Relaxed structures: Pbam Y4C5(110) on I-42m Cu2HgSiTe4(110)

2 cells of Y4C5(110) on 2 of Cu2HgSiTe4(110), with [001] along [1-11]; the film is strained by +4.2% and −1.8% in the plane and −1.0% along its normal. The learned potential PET-MAD placed the film on the substrate, for up to three pairs of terminations. DFT then relaxed up to 6 Å on each side of the interface, with the rest of the substrate held and the rest of the film rigid, and the same atoms of each slab alone.

The interface (40 C, 24 Cu, 12 Hg, 12 Si, 48 Te and 32 Y atoms), relaxed in r2SCAN+rVV10:
168
Lattice="7.3147 0 0 2.9304 13.9571 0 0 0 50.4" pbc="T T F"
Te 6.48 0.96 6.744
Te 4.288 7.938 6.744
Cu 4.273 0.499 7.594
Cu 2.081 7.477 7.594
Te 5.495 4.478 8.709
Te 3.303 11.456 8.709
Si 7.286 0.018 8.865
Si 5.094 6.997 8.865
Te 2.431 0.739 9.162
Te 7.554 7.718 9.162
Hg 3.092 3.498 9.526
Hg 8.215 10.477 9.526
Te 6.084 0.94 10.946
Te 3.892 7.918 10.946
Cu 6.084 3.532 11.038
Cu 3.892 10.51 11.038
Cu 1.551 6.949 11.223
Cu 6.673 13.927 11.223
Te 1.226 4.424 11.381
Te 6.348 11.402 11.381
Hg 0 0 13.332
Te 2.676 0.945 13.332
Si 2.561 3.489 13.332
Te 5.023 4.142 13.332
Hg 5.123 6.979 13.332
Te 7.798 7.924 13.332
Si 7.684 10.468 13.332
Te 2.83 11.121 13.332
Te 1.273 4.435 15.315
Te 6.396 11.413 15.315
Cu 3.657 0 15.496
Cu 6.219 3.489 15.496
Cu 1.465 6.979 15.496
Cu 4.027 10.468 15.496
Te 6.027 0.945 15.678
Te 3.835 7.924 15.678
Si 0 0 17.661
Te 2.461 0.653 17.661
Hg 2.561 3.489 17.661
Te 5.237 4.435 17.661
Si 5.123 6.979 17.661
Te 7.584 7.632 17.661
Hg 7.684 10.468 17.661
Te 3.045 11.413 17.661
Te 6.027 0.945 19.643
Te 3.835 7.924 19.643
Cu 3.657 0 19.825
Cu 6.219 3.489 19.825
Cu 1.465 6.979 19.825
Cu 4.027 10.468 19.825
Te 1.273 4.435 20.006
Te 6.396 11.413 20.006
Hg 0 0 21.989
Te 2.676 0.945 21.989
Si 2.561 3.489 21.989
Te 5.023 4.142 21.989
Hg 5.123 6.979 21.989
Te 7.798 7.924 21.989
Si 7.684 10.468 21.989
Te 2.83 11.121 21.989
Te 1.273 4.435 23.972
Te 6.396 11.413 23.972
Cu 3.657 0 24.153
Cu 6.219 3.489 24.153
Cu 1.465 6.979 24.153
Cu 4.027 10.468 24.153
Te 6.027 0.945 24.334
Te 3.835 7.924 24.334
Si 0 0 26.317
Te 2.461 0.653 26.317
Hg 2.561 3.489 26.317
Te 5.237 4.435 26.317
Si 5.123 6.979 26.317
Te 7.584 7.632 26.317
Hg 7.684 10.468 26.317
Te 3.045 11.413 26.317
Te 3.771 7.963 28.237
Te 6.025 0.932 28.373
Te 1.166 4.413 28.479
Cu 8.718 6.977 28.493
Cu 4.173 10.493 28.461
Cu 3.579 0.104 28.608
Cu 6.062 3.51 28.561
Te 6.529 11.497 28.597
Hg 5.485 7.114 30.241
Si 8.066 10.534 30.379
Si 2.333 3.417 30.498
Te 4.737 4.292 30.744
Te 8.013 8.021 30.705
Te 3.203 11.199 30.745
Te 2.592 0.947 30.98
Hg 6.462 0.581 31.297
Te 7.956 4.649 31.853
Te 7.144 11.886 32.309
Cu 6.067 2.908 32.521
Cu 3.796 9.688 32.741
C 5.454 8.933 33.52
C 5.758 7.697 33.588
C 2.202 7.7 33.711
C 2.186 8.981 33.696
Y 4.421 0.6 33.929
Y 0.715 0.614 34
Y 5.929 5.308 34.2
Y 2.298 5.314 34.264
C 6.056 2.757 34.476
C 2.407 2.864 34.636
Y 9.207 11.325 34.63
Y 5.533 11.291 34.703
C 6.174 1.643 35.227
C 2.53 1.674 35.173
Y 7.615 8.12 35.281
Y 3.975 8.094 35.436
C 3.72 12.717 35.643
C 4.143 5.695 35.845
C 7.748 5.717 35.809
C 7.365 12.703 35.767
Y 4.218 3.247 36.339
Y 7.822 3.253 36.332
C 5.687 9.683 36.438
C 9.315 9.702 36.422
Y 5.536 13.903 36.884
Y 9.172 13.908 36.877
C 2.078 8.621 37.197
C 5.789 8.602 37.22
Y 2.247 6.011 37.494
Y 5.947 6.044 37.493
Y 3.783 10.969 37.513
Y 7.446 10.965 37.517
C 2.344 3.612 37.966
C 6 3.645 37.974
C 2.382 2.319 38.263
C 6.022 2.387 38.388
C 5.577 12.396 39.062
C 9.235 12.396 39.062
C 5.613 11.096 39.368
C 9.271 11.096 39.368
Y 4.149 3.787 39.795
Y 7.806 3.787 39.795
Y 2.034 8.709 39.852
Y 5.691 8.709 39.852
C 2.175 6.088 40.156
C 5.833 6.088 40.156
Y 2.442 0.82 40.391
Y 6.099 0.82 40.391
C 2.26 5.029 40.963
C 5.917 5.029 40.963
Y 3.773 11.506 41.01
Y 7.431 11.506 41.01
C 0.569 2.04 41.643
C 4.226 2.04 41.643
C 3.861 9.05 41.566
C 7.519 9.05 41.566
Y 3.966 6.605 42.027
Y 7.623 6.605 42.027
C 5.468 13.073 42.103
C 9.126 13.073 42.103
Y 2.347 3.39 42.705
Y 6.005 3.39 42.705
C 5.585 11.901 42.737
C 9.243 11.901 42.737
Y 2.036 9.45 43.098
Y 5.694 9.45 43.098
Y 0.664 0.227 43.219
Y 4.321 0.227 43.219
C 2.144 5.721 43.662
C 5.801 5.721 43.662
C 2.114 6.987 43.718
C 5.771 6.987 43.718

The strained slab of Pbam Y4C5(110) alone (40 C and 32 Y atoms), relaxed in r2SCAN+rVV10:
72
Lattice="7.3147 0 0 2.9304 13.9571 0 0 0 24" pbc="T T F"
C 2.188 7.708 6.914
C 5.845 7.708 6.914
C 2.142 8.973 6.958
C 5.799 8.973 6.958
Y 0.712 0.479 7.485
Y 4.369 0.479 7.485
Y 2.271 5.285 7.576
Y 5.928 5.285 7.576
C 2.388 2.842 7.915
C 6.045 2.842 7.915
Y 5.6 11.29 7.984
Y 9.257 11.29 7.984
C 2.492 1.658 8.512
C 6.149 1.658 8.512
Y 3.994 8.094 8.655
Y 7.652 8.093 8.655
C 3.727 12.672 9.026
C 7.384 12.672 9.026
C 4.102 5.698 9.101
C 7.76 5.698 9.101
Y 4.189 3.211 9.645
Y 7.846 3.211 9.645
C 2.033 9.68 9.725
C 5.69 9.68 9.725
Y 5.522 13.89 10.279
Y 9.179 13.89 10.279
C 2.117 8.607 10.521
C 5.775 8.607 10.521
Y 2.268 6.005 10.817
Y 5.925 6.005 10.817
Y 3.809 10.901 10.847
Y 7.466 10.901 10.847
C 2.346 3.602 11.308
C 6.004 3.602 11.308
C 2.382 2.303 11.572
C 6.039 2.303 11.572
C 5.59 12.365 12.377
C 9.248 12.365 12.377
C 5.626 11.065 12.683
C 9.284 11.065 12.683
Y 4.162 3.756 13.11
Y 7.819 3.756 13.11
Y 2.047 8.678 13.167
Y 5.705 8.678 13.167
C 2.188 6.057 13.471
C 5.846 6.057 13.471
Y 2.455 0.789 13.706
Y 6.112 0.789 13.706
C 2.273 4.998 14.278
C 5.93 4.998 14.278
Y 3.786 11.475 14.325
Y 7.444 11.475 14.325
C 3.874 9.019 14.881
C 7.532 9.019 14.881
C 0.582 2.009 14.958
C 4.239 2.009 14.958
Y 3.979 6.574 15.342
Y 7.637 6.574 15.342
C 5.481 13.042 15.418
C 9.139 13.042 15.418
Y 2.36 3.359 16.02
Y 6.018 3.359 16.02
C 5.598 11.87 16.052
C 9.256 11.87 16.052
Y 2.05 9.419 16.413
Y 5.707 9.419 16.413
Y 0.677 0.196 16.534
Y 4.334 0.196 16.534
C 2.157 5.69 16.977
C 5.814 5.69 16.977
C 2.127 6.956 17.033
C 5.784 6.956 17.033
